Relaxed structures from a DFT study of Hf(OtBu)4 adsorbed on amorphous HfO2 with 6.7 OH per nm²

They can include metastable forms and reference structures, such as a clean host or a free molecule. Learned potentials proposed many of the starting structures, and made any amorphous part.

A slab (C16H64Hf57O130), relaxed in r2SCAN+rVV10 with the first 98 atoms held:
267
Lattice="15.2472 0 0 -0.319 15.6743 0 0 0 37" pbc="T T F"
H 7.604 2.005 5
H -0.179 9.842 5
O 8.225 2.324 5.655
O 0.442 10.161 5.655
H 1.45 0.731 6.021
H 4.524 0.803 6.006
H 8.914 8.568 6.021
H 11.988 8.641 6.006
O 8.821 7.727 6.479
O 1.038 15.564 6.479
O 3.826 1.022 6.627
O 11.291 8.86 6.627
H 10.919 1.131 6.691
H 3.136 8.968 6.691
O 7.547 5.319 6.869
O -0.236 13.156 6.869
O 5.129 7.232 7.066
O 12.593 15.069 7.066
Hf 7.816 3.453 7.209
H 10.625 4.383 7.22
Hf 0.033 11.29 7.209
H 2.842 12.22 7.22
O 5.897 3.012 7.3
O 10.089 3.586 7.311
O 13.361 10.85 7.3
O 2.306 11.423 7.311
O 10.721 0.922 7.61
Hf 7.031 7.106 7.559
O 2.938 8.759 7.61
Hf 14.495 14.944 7.559
O 2.511 3.734 7.75
O 9.975 11.571 7.75
O 11.856 6.194 7.916
Hf 10.344 7.409 7.914
O 4.073 14.031 7.916
Hf 2.561 15.247 7.914
Hf 4.123 2.649 7.981
H 1.353 7.215 7.958
Hf 11.587 10.486 7.981
H 8.817 15.052 7.958
O 14.827 1.235 8.287
O 7.044 9.072 8.287
O 0.89 6.638 8.578
O 8.354 14.475 8.578
O 14.596 4.25 8.751
Hf 4.214 7.455 8.782
O 6.813 12.088 8.751
Hf 11.678 15.292 8.782
O 8.764 6.704 8.932
O 0.981 14.541 8.932
Hf 10.463 2.474 9.042
Hf 2.68 10.312 9.042
O 3.262 1.059 9.13
O 8.433 2.797 9.117
Hf 1.417 4.688 9.109
O 10.726 8.896 9.13
O 0.65 10.634 9.117
Hf 8.881 12.526 9.109
Hf 13.088 5.505 9.356
O 3.423 5.713 9.389
O 6.07 6.754 9.431
Hf 5.305 13.342 9.356
O 10.887 13.55 9.389
O 13.534 14.591 9.431
O 11.571 4.074 9.567
O 3.788 11.911 9.567
O 12.37 1.489 9.836
Hf 14.381 2.308 9.78
O 4.587 9.326 9.836
Hf 6.598 10.145 9.78
O 4.514 3.097 9.872
O 11.978 10.934 9.872
O 10.217 0.44 9.973
O 13.995 7.212 9.951
O 2.434 8.277 9.973
O 6.212 15.049 9.951
O 1.076 2.909 10.215
O 8.54 10.746 10.215
O 6.831 4.718 10.661
Hf 7.788 6.702 10.7
Hf 0.68 7.495 10.69
O 14.295 12.555 10.661
Hf 0.005 14.54 10.7
Hf 8.144 15.332 10.69
Hf 4.758 4.939 10.828
Hf 12.222 12.776 10.828
Hf 2.804 2.056 10.92
Hf 10.268 9.893 10.92
O 0.854 5.526 10.956
O 8.318 13.363 10.956
O 11.955 6.266 11.061
O 4.172 14.104 11.061
O 10.081 2.694 11.168
Hf 8.046 3.218 11.179
O 13.575 4.257 11.203
O 2.298 10.531 11.168
Hf 0.263 11.055 11.179
O 5.792 12.095 11.203
O 1.73 0.351 11.337
O 14.594 0.893 11.264
O 7.277 1.349 11.325
O 9.202 8.187 11.338
O 6.814 8.727 11.267
O 14.744 9.184 11.329
O 1.411 13.03 11.547
O 3.051 4.078 11.599
Hf 11.321 4.385 11.639
O 9.193 5.191 11.556
O 10.513 11.914 11.594
Hf 3.522 12.232 11.642
Hf 3.595 8.729 11.743
Hf 11.358 0.879 11.76
O 4.59 6.862 11.79
Hf 13.148 7.798 11.779
O 12.049 14.71 11.818
Hf 5.352 15.651 11.754
O 4.188 1.226 12.156
O 11.692 9.091 12.158
O 9.622 0.054 12.46
O 12.136 2.603 12.5
O 1.852 7.912 12.468
O 4.354 10.461 12.491
Hf 14.961 4.729 12.605
O 14.562 6.73 12.602
Hf 7.158 12.563 12.601
O 6.744 14.568 12.595
O 7.348 6.658 12.729
O 14.81 14.499 12.729
O 5.154 4.561 12.919
O 12.628 12.385 12.903
Hf 0.566 0.934 12.988
Hf 8.04 8.766 12.996
O 2.178 2.283 13.238
O 7.886 3.561 13.243
O 9.656 10.104 13.235
O 0.125 11.415 13.243
O 14.92 2.765 13.282
O 7.158 10.608 13.266
O 10.687 4.763 13.54
O 2.935 12.683 13.528
Hf 3.085 4.213 13.586
Hf 10.563 12.021 13.578
O 1.392 5.268 13.799
Hf 8.739 5.505 13.758
Hf 5.475 6.684 13.75
O 4.04 8.374 13.829
O 8.87 13.131 13.752
Hf 0.978 13.358 13.756
Hf 12.945 14.51 13.769
H 7.218 15.082 13.829
O 11.74 0.545 13.909
H 15.012 7.136 13.927
O 5.91 1.389 13.966
O 13.389 4.509 14.04
O 13.453 9.226 14.006
O 9.453 7.578 14.065
Hf 5.348 10.148 14.149
O 5.623 12.328 14.078
O 1.647 15.433 14.073
Hf 3.66 1.031 14.164
Hf 13.126 2.32 14.158
O 12.261 7.092 14.242
Hf 11.147 8.855 14.155
O 4.438 14.93 14.322
O 14.223 0.583 14.384
Hf 6.195 3.414 14.376
Hf 2.2 7.293 14.373
O 6.471 8.413 14.395
Hf 13.674 11.255 14.365
Hf 9.642 15.024 14.363
O 3.738 5.945 14.624
O 11.222 13.729 14.608
O 4.114 3.027 14.833
O 0.138 7.384 14.847
O 11.617 10.84 14.791
O 7.601 15.336 14.754
O 6.822 5.359 14.857
O 14.281 13.213 14.856
Hf 11.891 5.314 15.062
Hf 4.123 13.103 15.129
Hf 6.252 0.277 15.726
O 9.791 5.332 15.708
O 4.132 10.931 15.654
H 8.937 11.787 15.691
O 2.006 13.167 15.712
O 12.142 3.194 15.794
Hf 13.763 8.178 15.803
O 2.316 8.554 15.924
H 3.401 10.334 15.915
O 6.759 2.387 16.109
O 11.688 8.687 16.233
O 14.15 10.299 16.165
H 6.669 11.532 16.213
O 10.001 0.008 16.281
O 4.223 0.841 16.253
H 11.569 2.766 16.441
H 9.416 5.811 16.453
H 1.555 8.613 16.521
H 1.603 13.601 16.469
O 5.429 13.99 16.524
H 10.269 0.871 16.649
O 13.027 6.258 16.587
H 11.612 9.565 16.626
H 4.158 1.708 16.671
C 9.287 11.615 16.714
H 9.541 10.556 16.818
H 7.216 2.539 16.942
H 10.174 12.216 16.903
H 14.576 10.502 17.001
H 6.263 13.659 16.965
H 12.278 15.281 16.961
H 12.212 12.813 17.069
C 6.905 11.242 17.241
H 7.061 10.161 17.28
H 13.271 5.971 17.468
O 14.885 8.272 17.483
O 7.228 0.302 17.586
O 7.904 13.4 17.568
C 8.161 12 17.668
H 10.421 3.934 17.811
H 6.048 11.49 17.873
H -0.08 7.513 17.995
C 12.59 15.319 18.009
H 13.681 15.291 18.048
C 12.457 12.83 18.133
H 13.542 12.734 18.231
Hf 8.88 15.102 18.317
H 6.366 15.574 18.276
H 12.556 0.587 18.435
O 9.931 1.39 18.355
H 11.853 3.213 18.603
H 8.173 3.435 18.582
H 11.984 11.975 18.622
O 10.573 14.21 18.685
C 10.831 3.571 18.758
C 11.979 14.139 18.766
C 8.538 11.609 19.096
H 8.762 10.541 19.155
C 9.953 2.44 19.299
H 9.413 12.172 19.422
C 8.533 2.969 19.506
H 10.867 4.413 19.455
H 7.867 2.148 19.768
H 7.712 11.818 19.776
O 8.012 15.132 20.059
H 6.229 13.229 20.174
C 12.372 14.182 20.241
H 5.355 14.768 20.21
H 8.493 3.725 20.294
H 13.457 14.142 20.363
H 11.58 1.631 20.462
C 10.545 1.942 20.619
H 12.002 15.101 20.698
H 11.929 13.336 20.77
C 5.992 14.095 20.793
H 9.981 1.082 20.981
C 7.274 14.816 21.216
H 6.617 1.073 21.324
H 10.533 2.723 21.384
H 8.4 13.007 21.592
H 5.419 13.763 21.662
C 7.227 0.427 21.958
C 8.135 13.927 22.112
H 8.125 0.976 22.247
H 9.058 14.45 22.369
H 6.658 0.199 22.862
H 7.611 13.671 23.036

The free adsorbate (C16H36HfO4), relaxed in r2SCAN+rVV10:
57
C16H36HfO4
Hf -0.204 0.042 -0.514
C -1.318 -3.593 -1.451
C -0.103 -2.829 -1.968
C 0.068 -3.036 -3.469
C 1.157 -3.258 -1.219
O -0.319 -1.448 -1.741
H -1.205 -4.668 -1.607
H -1.447 -3.407 -0.382
H -2.218 -3.258 -1.969
H -0.823 -2.691 -3.996
H 0.227 -4.09 -3.704
H 0.924 -2.464 -3.831
H 2.013 -2.674 -1.563
H 1.373 -4.317 -1.375
H 1.031 -3.089 -0.145
C -3.18 2.646 -0.384
C -1.829 2.786 -1.079
C -0.883 3.646 -0.244
C -1.999 3.374 -2.476
O -1.267 1.495 -1.215
H -3.047 2.195 0.602
H -3.662 3.618 -0.26
H -3.837 2.002 -0.971
H -1.27 4.66 -0.123
H -0.754 3.207 0.749
H 0.095 3.702 -0.725
H -1.029 3.446 -2.972
H -2.644 2.73 -3.075
H -2.442 4.37 -2.431
C -2.664 -1.135 2.62
C -1.185 -0.774 2.545
C -0.89 0.475 3.371
C -0.318 -1.942 3.005
O -0.868 -0.496 1.197
H -2.961 -1.361 3.646
H -3.272 -0.305 2.256
H -2.868 -2.009 1.998
H -1.496 1.31 3.015
H 0.163 0.746 3.277
H -1.114 0.31 4.427
H -0.522 -2.197 4.047
H -0.516 -2.82 2.388
H 0.739 -1.684 2.91
C 3.272 -0.024 1.311
C 2.952 0.846 0.099
C 3.859 0.49 -1.075
C 3.076 2.325 0.449
O 1.617 0.595 -0.284
H 2.597 0.219 2.134
H 3.144 -1.079 1.059
H 4.3 0.131 1.647
H 4.907 0.675 -0.829
H 3.595 1.09 -1.947
H 3.743 -0.564 -1.332
H 4.094 2.571 0.757
H 2.395 2.576 1.264
H 2.817 2.937 -0.417
